Relaxed crystal structures

LiBaLuSe3 (Cmcm), relaxed in r2SCAN+rVV10:
{"group": "Cmcm", "cell": {"a": 4.181, "b": 13.871, "c": 10.486}, "sites": [["Li", "4c", 0, 0.4697, 0.25], ["Ba", "4c", 0, 0.7462, 0.25], ["Lu", "4a", 0, 0, 0], ["Se", "4c", 0, 0.0667, 0.25], ["Se", "8f", 0, 0.3678, 0.0551]]}

BaLuCuS3 (Cmcm), relaxed in r2SCAN+rVV10:
{"group": "Cmcm", "cell": {"a": 3.942, "b": 13.404, "c": 10.004}, "sites": [["Cu", "4c", 0, 0.4668, 0.25], ["Ba", "4c", 0, 0.7438, 0.25], ["Lu", "4a", 0, 0, 0], ["S", "4c", 0, 0.0642, 0.25], ["S", "8f", 0, 0.3693, 0.0589]]}

BaScSiP3 (Cmcm), relaxed in r2SCAN+rVV10:
{"group": "Cmcm", "cell": {"a": 3.833, "b": 14.161, "c": 10.078}, "sites": [["Si", "4c", 0, 0.4587, 0.25], ["Ba", "4c", 0, 0.7431, 0.25], ["Sc", "4a", 0, 0, 0], ["P", "4c", 0, 0.059, 0.25], ["P", "8f", 0, 0.3747, 0.0656]]}

BaHfAlP3 (Cmcm), relaxed in r2SCAN+rVV10:
{"group": "Cmcm", "cell": {"a": 3.9, "b": 14.105, "c": 9.995}, "sites": [["Al", "4c", 0, 0.4666, 0.25], ["Ba", "4c", 0, 0.7463, 0.25], ["Hf", "4a", 0, 0, 0], ["P", "4c", 0, 0.065, 0.25], ["P", "8f", 0, 0.3758, 0.0557]]}

BaIrSiP3 (Cmcm), relaxed in r2SCAN:
{"group": "Cmcm", "cell": {"a": 3.885, "b": 13.784, "c": 9.35}, "sites": [["Si", "4c", 0, 0.4752, 0.25], ["Ba", "4c", 0, 0.7632, 0.25], ["Ir", "4a", 0, 0, 0], ["P", "4c", 0, 0.0694, 0.25], ["P", "8f", 0, 0.3924, 0.0457]]}

LiBaYO3 (Cmcm), relaxed in r2SCAN+rVV10:
{"group": "Cmcm", "cell": {"a": 3.483, "b": 11.494, "c": 8.668}, "sites": [["Li", "4c", 0, 0.4673, 0.25], ["Ba", "4c", 0, 0.7406, 0.25], ["Y", "4a", 0, 0, 0], ["O", "4c", 0, 0.0557, 0.25], ["O", "8f", 0, 0.3795, 0.0663]]}

BaGaHfN3 (Cmcm), relaxed in r2SCAN:
{"group": "Cmcm", "cell": {"a": 3.411, "b": 12.32, "c": 8.689}, "sites": [["Ga", "4c", 0, 0.4566, 0.25], ["Ba", "4c", 0, 0.7295, 0.25], ["Hf", "4a", 0, 0, 0], ["N", "4c", 0, 0.0463, 0.25], ["N", "8f", 0, 0.3873, 0.0562]]}

BaThAlP3 (Cmcm), relaxed in r2SCAN+rVV10:
{"group": "Cmcm", "cell": {"a": 4.165, "b": 14.008, "c": 11.001}, "sites": [["Al", "4c", 0, 0.4644, 0.25], ["Ba", "4c", 0, 0.745, 0.25], ["Th", "4a", 0, 0, 0], ["P", "4c", 0, 0.0643, 0.25], ["P", "8f", 0, 0.3694, 0.0746]]}

LiBaHfO2N (Cmcm), relaxed in r2SCAN+rVV10:
{"group": "Cmcm", "cell": {"a": 3.377, "b": 11.453, "c": 8.314}, "sites": [["Li", "4c", 0, 0.4574, 0.25], ["Ba", "4c", 0, 0.7278, 0.25], ["Hf", "4a", 0, 0, 0], ["N", "4c", 0, 0.0456, 0.25], ["O", "8f", 0, 0.3842, 0.0481]]}

LiBaLuO3 (Cmcm), relaxed in r2SCAN+rVV10:
{"group": "Cmcm", "cell": {"a": 3.426, "b": 11.47, "c": 8.488}, "sites": [["Li", "4c", 0, 0.4666, 0.25], ["Ba", "4c", 0, 0.7392, 0.25], ["Lu", "4a", 0, 0, 0], ["O", "4c", 0, 0.0528, 0.25], ["O", "8f", 0, 0.3803, 0.0615]]}

LiBaUN3 (Cmcm), relaxed in r2SCAN+rVV10:
{"group": "Cmcm", "cell": {"a": 3.513, "b": 11.785, "c": 8.624}, "sites": [["Li", "4c", 0, 0.4628, 0.25], ["Ba", "4c", 0, 0.7327, 0.25], ["U", "4a", 0, 0, 0], ["N", "4c", 0, 0.0454, 0.25], ["N", "8f", 0, 0.392, 0.0441]]}
